Relaxed structures: P63/m LaBr3(11-20) on Fm-3m BaS(100)

1 cell of LaBr3(11-20) on 3 of BaS(100), with [0001] along [011]; the film is strained by +0.0% and −1.9% in the plane and +1.0% along its normal. The learned potential PET-MAD placed the film on the substrate, for up to three pairs of terminations. DFT then relaxed up to 6 Å on each side of the interface, with the rest of the substrate held and the rest of the film rigid, and the same atoms of each slab alone.

The interface (18 Ba, 30 Br, 10 La and 18 S atoms), relaxed in r2SCAN+rVV10:
76
Lattice="4.517 0 0 0 13.551 0 0 0 51.84" pbc="T T F"
Ba 2.262 2.259 6.545
Ba 2.262 6.776 6.545
Ba 2.262 11.293 6.545
S 0.002 0.002 6.551
S 0.002 4.519 6.551
S 0.002 9.036 6.551
Ba 0.004 0.004 9.685
S 2.26 2.264 9.677
Ba 0.004 4.521 9.685
S 2.26 6.781 9.677
Ba 0.004 9.038 9.685
S 2.26 11.298 9.677
S 0 0 12.894
Ba 2.259 2.259 12.894
S 0 4.517 12.894
Ba 2.259 6.776 12.894
S 0 9.034 12.894
Ba 2.259 11.293 12.894
Ba 0 0 16.088
S 2.259 2.259 16.088
Ba 0 4.517 16.088
S 2.259 6.776 16.088
Ba 0 9.034 16.088
S 2.259 11.293 16.088
Ba 2.258 2.264 19.251
S 0.004 4.535 19.3
Ba 2.27 6.783 19.32
S 0.012 9.035 19.333
Ba 2.264 11.291 19.3
S 4.516 13.544 19.281
S 2.191 2.263 22.315
Ba 4.496 0.01 22.41
Ba 4.516 4.492 22.443
S 2.336 6.787 22.505
Ba 0.049 9.062 22.496
S 2.271 11.315 22.456
Br 3.952 2.148 25.259
Br 1.54 5.052 25.825
Br 1.435 8.568 26.074
La 3.749 6.834 27.145
La 1.618 2.287 27.256
Br 3.833 0.248 28.055
Br 3.83 3.992 28.471
Br 3.779 9.287 29.013
Br 1.523 6.544 29.255
Br 1.542 11.854 29.934
Br 1.553 1.949 30.346
La 1.542 8.994 31.164
La 3.8 13.541 31.174
Br 3.804 7.089 32.033
Br 3.798 10.677 32.43
Br 3.798 2.467 33.07
Br 1.542 13.286 33.294
Br 1.543 5.084 33.924
Br 1.54 8.677 34.336
La 1.542 2.219 35.19
La 3.8 6.766 35.2
Br 3.804 0.314 36.059
Br 3.798 3.901 36.456
Br 3.798 9.242 37.096
Br 1.542 6.511 37.32
Br 1.543 11.86 37.95
Br 1.54 1.901 38.362
La 1.542 8.994 39.216
La 3.8 13.541 39.226
Br 3.803 7.077 40.086
Br 3.799 10.687 40.451
Br 3.802 2.489 41.083
Br 1.544 13.272 41.349
Br 1.543 5.066 41.988
Br 1.542 8.741 42.373
La 1.544 2.19 43.179
La 3.798 6.746 43.247
Br 3.807 0.485 44.259
Br 3.804 3.925 44.551
Br 1.546 6.881 45.254

The strained slab of P63/m LaBr3(11-20) alone (30 Br and 10 La atoms), relaxed in r2SCAN+rVV10:
40
Lattice="4.517 0 0 0 13.551 0 0 0 33.6" pbc="T T F"
Br 3.807 2.146 6.738
Br 1.548 5.078 7.427
Br 1.548 8.517 7.755
La 1.547 2.278 8.754
La 3.806 6.805 8.83
Br 3.806 0.267 9.619
Br 3.807 3.947 10.032
Br 3.805 9.29 10.635
Br 1.548 6.503 10.93
Br 1.545 11.872 11.533
Br 1.545 1.946 11.909
La 3.804 0.017 12.779
La 1.546 9.021 12.769
Br 3.808 7.116 13.639
Br 3.802 10.703 14.035
Br 3.802 2.493 14.675
Br 1.546 13.313 14.899
Br 1.547 5.11 15.529
Br 1.544 8.703 15.941
La 1.546 2.245 16.795
La 3.804 6.792 16.805
Br 3.808 0.34 17.665
Br 3.802 3.928 18.061
Br 3.802 9.269 18.701
Br 1.546 6.537 18.925
Br 1.547 11.886 19.555
Br 1.544 1.927 19.967
La 3.804 0.017 20.831
La 1.546 9.021 20.821
Br 3.807 7.104 21.691
Br 3.804 10.713 22.056
Br 3.806 2.515 22.688
Br 1.548 13.298 22.953
Br 1.548 5.092 23.593
Br 1.546 8.767 23.978
La 1.548 2.216 24.784
La 3.802 6.772 24.852
Br 3.812 0.512 25.864
Br 3.808 3.951 26.156
Br 1.55 6.907 26.859
